Relaxed crystal structures

Sr3Ga2O6 (P1), relaxed in r2SCAN0:
{"group": "P1", "cell": {"a": 8.103, "b": 8.064, "c": 8.048, "alpha": 90.22, "beta": 90.16, "gamma": 89.24}, "sites": [["Sr", "1a", 0, 0, 0], ["Sr", "1a", 0.2398, 0.2347, 0.2372], ["Sr", "1a", 0.7498, 0.7444, 0.7532], ["Sr", "1a", 0.4834, 0.4903, 0.9972], ["Sr", "1a", 0.5207, 0.0391, 0.4857], ["Sr", "1a", 0.0113, 0.4908, 0.5303], ["Sr", "1a", 0.0197, 0.9683, 0.5169], ["Sr", "1a", 0.9907, 0.5282, 0.0154], ["Sr", "1a", 0.5223, 0.9965, 0.9959], ["Ga", "1a", 0.7386, 0.2572, 0.7128], ["Ga", "1a", 0.7127, 0.7219, 0.2613], ["Ga", "1a", 0.2567, 0.6987, 0.7354], ["Ga", "1a", 0.2863, 0.7424, 0.2914], ["Ga", "1a", 0.2913, 0.2629, 0.7493], ["Ga", "1a", 0.7477, 0.2894, 0.2686], ["O", "1a", 0.7908, 0.2338, 0.4878], ["O", "1a", 0.7093, 0.5027, 0.2029], ["O", "1a", 0.5026, 0.8136, 0.2755], ["O", "1a", 0.2289, 0.7148, 0.5104], ["O", "1a", 0.2165, 0.4763, 0.7848], ["O", "1a", 0.5186, 0.2665, 0.7615], ["O", "1a", 0.8283, 0.4504, 0.7745], ["O", "1a", 0.8193, 0.7499, 0.4576], ["O", "1a", 0.4545, 0.752, 0.822], ["O", "1a", 0.2463, 0.5454, 0.1864], ["O", "1a", 0.2337, 0.189, 0.544], ["O", "1a", 0.5494, 0.1925, 0.2245], ["O", "1a", 0.7794, 0.044, 0.7732], ["O", "1a", 0.7843, 0.7979, 0.0616], ["O", "1a", 0.0552, 0.7814, 0.7932], ["O", "1a", 0.1726, 0.9328, 0.2455], ["O", "1a", 0.2549, 0.1561, 0.9418], ["O", "1a", 0.9476, 0.256, 0.1729]]}
